Relaxed structures from a DFT study of the asymmetric 35.4° grain boundary (1 -4 1)/(-11 -4 5) (Σ27) in fcc Ir

They can include metastable forms and reference structures, such as a clean host or a free molecule. Learned potentials proposed many of the starting structures, and made any amorphous part.

A form of the boundary (Ir196), relaxed in r2SCAN:
196
Lattice="8.1564 0 0.0047 2.7188 11.5349 0.009 0.1403 -1.3421 30.4012" pbc="T T T"
Ir 4.754 9.28 0.214
Ir 7.486 9.3 0.246
Ir 10.219 9.285 0.228
Ir 6.126 4.796 0.633
Ir 3.404 4.804 0.678
Ir 8.826 4.811 0.679
Ir 2.017 0.308 1.096
Ir 4.747 0.335 1.124
Ir 7.492 0.328 1.157
Ir 3.402 7.387 1.623
Ir 6.123 7.351 1.618
Ir 8.831 7.378 1.576
Ir 2.017 2.872 2.033
Ir 4.745 2.881 2.017
Ir 7.484 2.888 2.049
Ir 3.424 9.946 2.524
Ir 6.097 9.906 2.485
Ir 8.877 9.908 2.46
Ir 2.006 5.409 2.92
Ir 4.788 5.43 2.916
Ir 7.487 5.445 2.947
Ir 3.325 0.95 3.353
Ir 6.118 0.981 3.364
Ir 0.687 0.956 3.467
Ir 2.016 7.99 3.858
Ir 4.784 8.034 3.926
Ir 7.5 8.026 3.916
Ir 3.381 3.539 4.26
Ir 6.106 3.54 4.291
Ir 8.895 3.47 4.422
Ir 7.487 10.629 4.547
Ir 10.198 10.588 4.738
Ir 4.732 10.608 4.867
Ir 3.416 6.109 4.996
Ir 8.865 6.039 5.182
Ir 6.15 6.104 5.258
Ir 4.666 1.672 5.472
Ir 7.412 1.652 5.611
Ir 3.097 8.5 6.199
Ir 6.014 8.58 6.235
Ir 7.413 4.159 6.496
Ir 1.739 1.403 6.559
Ir 4.82 4.158 6.562
Ir 8.664 9.685 6.6
Ir 6.566 11.18 6.819
Ir 2.911 5.805 7.326
Ir 8.943 7.334 7.362
Ir 4.348 10.315 7.612
Ir 7.536 0.238 7.722
Ir 5.272 1.769 7.927
Ir 2.939 3.271 8.08
Ir 6.608 6.32 8.056
Ir 8.939 4.816 8.313
Ir 4.42 7.798 8.449
Ir 10.29 9.266 8.648
Ir 8.037 10.756 8.868
Ir 2.989 0.764 8.961
Ir 0.738 2.181 9.025
Ir 6.647 3.736 9.146
Ir 4.412 5.208 9.33
Ir 2.11 6.749 9.605
Ir 7.964 8.186 9.693
Ir 5.755 9.676 9.861
Ir 0.755 -0.345 9.984
Ir 6.654 1.178 10.119
Ir 4.392 2.661 10.301
Ir 2.121 4.135 10.474
Ir 8.007 5.655 10.619
Ir 5.762 7.125 10.707
Ir 3.487 8.624 10.912
Ir 9.37 10.124 11.075
Ir 4.379 0.086 11.207
Ir 2.108 1.584 11.366
Ir 7.994 3.072 11.455
Ir 5.743 4.587 11.627
Ir 3.488 6.066 11.795
Ir 9.357 7.575 11.987
Ir 7.095 9.064 12.108
Ir 4.839 10.554 12.254
Ir 8.007 0.512 12.41
Ir 5.746 2.017 12.536
Ir 3.485 3.507 12.712
Ir 9.367 4.995 12.854
Ir 7.103 6.492 13.013
Ir 4.846 7.982 13.154
Ir 2.58 9.485 13.317
Ir 5.744 -0.554 13.472
Ir 3.468 0.95 13.614
Ir 1.192 2.445 13.757
Ir 7.104 3.933 13.921
Ir 4.844 5.422 14.065
Ir 2.569 6.922 14.205
Ir 8.462 8.419 14.386
Ir 6.199 9.911 14.534
Ir 1.214 -0.132 14.659
Ir 7.098 1.378 14.827
Ir 4.842 2.86 14.966
Ir 2.569 4.356 15.119
Ir 8.464 5.857 15.283
Ir 6.191 7.352 15.436
Ir 3.935 8.834 15.575
Ir 9.819 10.345 15.743
Ir 4.834 0.302 15.868
Ir 2.571 1.794 16.016
Ir 8.464 3.29 16.197
Ir 6.189 4.791 16.337
Ir 3.929 6.28 16.481
Ir 9.841 7.767 16.645
Ir 7.566 9.262 16.788
Ir 5.29 10.767 16.93
Ir 8.453 0.727 17.085
Ir 6.187 2.23 17.248
Ir 3.931 3.721 17.389
Ir 1.666 5.217 17.548
Ir 7.548 6.705 17.69
Ir 5.287 8.195 17.866
Ir 3.026 9.7 17.992
Ir 6.194 -0.342 18.148
Ir 3.938 1.148 18.293
Ir 1.676 2.638 18.415
Ir 7.545 4.146 18.607
Ir 5.291 5.625 18.775
Ir 3.039 7.141 18.947
Ir 8.926 8.629 19.035
Ir 6.654 10.126 19.195
Ir 1.663 0.089 19.327
Ir 7.546 1.588 19.49
Ir 5.271 3.087 19.695
Ir 3.027 4.557 19.783
Ir 8.912 6.078 19.928
Ir 6.641 7.552 20.101
Ir 4.379 9.034 20.283
Ir 10.278 10.558 20.418
Ir 5.278 0.537 20.541
Ir 3.069 2.026 20.709
Ir 8.923 3.463 20.797
Ir 6.621 5.004 21.072
Ir 4.387 6.477 21.256
Ir 10.295 8.031 21.377
Ir 8.044 9.448 21.441
Ir 2.997 -0.543 21.534
Ir 0.743 0.947 21.754
Ir 6.613 2.415 21.953
Ir 2.094 5.396 22.089
Ir 4.425 3.892 22.346
Ir 8.094 6.941 22.322
Ir 5.761 8.443 22.475
Ir 3.497 9.975 22.68
Ir 6.685 -0.103 22.79
Ir 2.09 2.879 23.04
Ir 8.122 4.408 23.076
Ir 4.467 -0.968 23.583
Ir 2.369 0.528 23.802
Ir 6.214 6.054 23.84
Ir 9.294 8.81 23.843
Ir 3.62 6.054 23.906
Ir 5.019 1.632 24.167
Ir 7.936 1.712 24.203
Ir 3.621 8.56 24.791
Ir 6.367 8.54 24.93
Ir 4.883 4.108 25.144
Ir 2.168 4.173 25.22
Ir 7.618 4.104 25.406
Ir 6.302 -0.396 25.535
Ir 0.835 -0.375 25.664
Ir 3.546 -0.417 25.855
Ir 2.138 6.742 25.98
Ir 4.927 6.673 26.111
Ir 7.653 6.674 26.142
Ir 3.533 2.186 26.486
Ir 6.25 2.179 26.476
Ir 9.018 2.222 26.544
Ir 10.346 9.256 26.935
Ir 4.915 9.232 27.038
Ir 7.709 9.262 27.049
Ir 3.547 4.767 27.455
Ir 6.245 4.783 27.486
Ir 9.027 4.804 27.482
Ir 2.156 0.304 27.942
Ir 4.936 0.307 27.917
Ir 7.609 0.266 27.878
Ir 3.549 7.324 28.353
Ir 6.289 7.331 28.385
Ir 9.017 7.34 28.369
Ir 2.202 2.834 28.826
Ir 7.631 2.826 28.779
Ir 4.911 2.862 28.784
Ir 3.541 9.885 29.245
Ir 6.286 9.877 29.278
Ir 9.016 9.905 29.306
Ir 2.207 5.401 29.722
Ir 7.63 5.409 29.724
Ir 4.907 5.416 29.769
Ir 0.814 0.927 30.174
Ir 3.547 0.913 30.156
Ir 6.279 0.932 30.187

A form of the boundary (Ir200), relaxed in r2SCAN:
200
Lattice="8.1564 0 -0.0102 2.7188 11.5349 -0.0057 -0.4619 5.2332 31.0142" pbc="T T T"
Ir 2.028 3.531 0.232
Ir 4.758 3.512 0.184
Ir 7.479 3.525 0.235
Ir 3.404 10.574 0.694
Ir 6.115 10.584 0.691
Ir 8.851 10.577 0.696
Ir 2.036 6.102 1.142
Ir 4.747 6.095 1.144
Ir 7.463 6.088 1.138
Ir 0.673 1.604 1.582
Ir 3.386 1.598 1.555
Ir 6.097 1.602 1.578
Ir 7.501 8.636 2.04
Ir 2.061 8.654 2.048
Ir 4.761 8.66 2.069
Ir 3.394 4.159 2.463
Ir 6.103 4.169 2.466
Ir 8.835 4.164 2.477
Ir 7.474 11.182 2.929
Ir 10.217 11.208 2.944
Ir 4.749 11.203 2.952
Ir 3.385 6.714 3.429
Ir 6.092 6.727 3.415
Ir 8.836 6.722 3.418
Ir 4.728 2.246 3.821
Ir 7.43 2.26 3.827
Ir 2.047 2.22 3.857
Ir 6.166 9.261 4.32
Ir 8.896 9.286 4.326
Ir 3.423 9.282 4.383
Ir 2.057 4.789 4.743
Ir 4.725 4.794 4.716
Ir 7.407 4.849 4.753
Ir 6.144 11.853 5.132
Ir 8.837 11.911 5.098
Ir 3.37 11.867 5.262
Ir 2.075 7.326 5.648
Ir 7.54 7.422 5.677
Ir 4.75 7.347 5.754
Ir 0.624 2.969 5.917
Ir 6.04 2.861 6.087
Ir 3.344 2.74 6.186
Ir 4.945 10.004 6.507
Ir 7.578 9.986 6.512
Ir 8.856 5.435 6.909
Ir 9.866 11.055 7.161
Ir 4.127 4.971 7.266
Ir 6.346 5.927 7.355
Ir 2.905 8.915 7.449
Ir 6.255 12.032 7.766
Ir 1.369 1.999 8.02
Ir 7.314 3.576 8.15
Ir 8.473 8.035 8.286
Ir 2.608 6.565 8.381
Ir 4.911 2.651 8.584
Ir 6.294 9.548 8.733
Ir 4.018 11.016 8.812
Ir 9.915 12.626 9.031
Ir 2.705 3.971 9.273
Ir 8.568 5.501 9.468
Ir 6.294 7.017 9.577
Ir 4.061 8.437 9.734
Ir 9.908 9.947 9.733
Ir 7.686 11.487 9.995
Ir 5.489 12.969 10.152
Ir 0.437 2.926 10.34
Ir 6.313 4.415 10.455
Ir 4.069 5.892 10.56
Ir 1.773 7.438 10.747
Ir 7.685 8.931 10.868
Ir 5.411 10.405 11.085
Ir 3.154 11.905 11.228
Ir 9.015 13.396 11.357
Ir 4.062 3.367 11.492
Ir 1.788 4.864 11.656
Ir 7.656 6.378 11.818
Ir 5.413 7.836 11.978
Ir 3.149 9.338 12.117
Ir 9.058 10.826 12.229
Ir 6.793 12.336 12.424
Ir 1.791 2.285 12.574
Ir 7.675 3.793 12.718
Ir 5.411 5.286 12.863
Ir 3.144 6.784 13.004
Ir 9.032 8.276 13.17
Ir 6.784 9.767 13.308
Ir 4.506 11.266 13.47
Ir 10.384 12.764 13.622
Ir 5.408 2.735 13.772
Ir 3.147 4.217 13.911
Ir 0.879 5.715 14.064
Ir 6.778 7.205 14.241
Ir 4.503 8.702 14.38
Ir 2.24 10.191 14.514
Ir 8.136 11.695 14.689
Ir 5.876 13.18 14.813
Ir 0.875 3.153 14.969
Ir 6.773 4.64 15.144
Ir 4.506 6.143 15.289
Ir 2.244 7.622 15.416
Ir 8.131 9.139 15.599
Ir 5.869 10.619 15.725
Ir 3.602 12.122 15.871
Ir 9.5 13.609 16.045
Ir 4.498 3.582 16.201
Ir 2.239 5.067 16.325
Ir 8.135 6.571 16.501
Ir 5.872 8.06 16.634
Ir 3.597 9.557 16.774
Ir 9.495 11.047 16.95
Ir 7.227 12.545 17.103
Ir 4.966 14.026 17.243
Ir -0.009 3.998 17.393
Ir 5.869 5.496 17.544
Ir 3.591 6.995 17.707
Ir 1.342 8.486 17.844
Ir 7.23 9.978 18.011
Ir 4.964 11.476 18.152
Ir 2.699 12.968 18.296
Ir 8.583 14.477 18.44
Ir 3.582 4.426 18.591
Ir 1.316 5.936 18.786
Ir 7.225 7.424 18.898
Ir 4.962 8.926 19.036
Ir 2.719 10.384 19.197
Ir 8.587 11.898 19.358
Ir 6.312 13.395 19.522
Ir 1.359 3.366 19.657
Ir 7.221 4.857 19.786
Ir 4.964 6.357 19.93
Ir 2.689 7.83 20.146
Ir 8.602 9.324 20.267
Ir 6.305 10.87 20.454
Ir 4.062 12.346 20.559
Ir 9.938 13.836 20.674
Ir 4.886 3.792 20.862
Ir 2.689 5.275 21.019
Ir 0.467 6.815 21.281
Ir 6.313 8.324 21.281
Ir 4.08 9.745 21.438
Ir 1.807 11.261 21.547
Ir 7.67 12.79 21.742
Ir 0.459 4.136 21.984
Ir 6.356 5.746 22.202
Ir 4.081 7.214 22.282
Ir 5.464 14.111 22.431
Ir 7.767 10.197 22.634
Ir 1.901 8.727 22.728
Ir 3.061 13.186 22.865
Ir 9.005 14.763 22.995
Ir 4.12 4.729 23.248
Ir 7.469 7.847 23.565
Ir 4.028 10.835 23.659
Ir 6.248 11.79 23.748
Ir 0.509 5.707 23.854
Ir 1.519 11.327 24.105
Ir 2.797 6.776 24.503
Ir 5.43 6.758 24.507
Ir 7.03 14.021 24.829
Ir 4.334 13.901 24.928
Ir 9.751 13.793 25.098
Ir 2.834 9.34 25.338
Ir 5.625 9.415 25.261
Ir 8.3 9.436 25.367
Ir 7.004 4.895 25.753
Ir 1.538 4.851 25.917
Ir 4.231 4.908 25.882
Ir 2.967 11.913 26.262
Ir 5.649 11.968 26.298
Ir 8.317 11.973 26.272
Ir 6.951 7.479 26.631
Ir 1.479 7.476 26.689
Ir 4.209 7.501 26.695
Ir 2.944 14.502 27.187
Ir 5.646 14.516 27.194
Ir 8.327 14.542 27.158
Ir 1.539 10.04 27.597
Ir 4.282 10.035 27.599
Ir 6.99 10.048 27.586
Ir 0.157 5.553 28.071
Ir 2.9 5.58 28.086
Ir 5.626 5.559 28.063
Ir 1.539 12.597 28.537
Ir 4.271 12.593 28.549
Ir 6.98 12.603 28.552
Ir 5.613 8.102 28.945
Ir 2.874 8.126 28.975
Ir 8.313 8.108 28.967
Ir 4.278 15.16 29.437
Ir 9.701 15.158 29.432
Ir 6.989 15.163 29.46
Ir 2.912 10.674 29.877
Ir 5.627 10.666 29.871
Ir 8.338 10.66 29.873
Ir 1.524 6.184 30.318
Ir 4.259 6.178 30.323
Ir 6.971 6.188 30.321
Ir 2.895 13.237 30.78
Ir 5.616 13.249 30.831
Ir 8.347 13.231 30.782
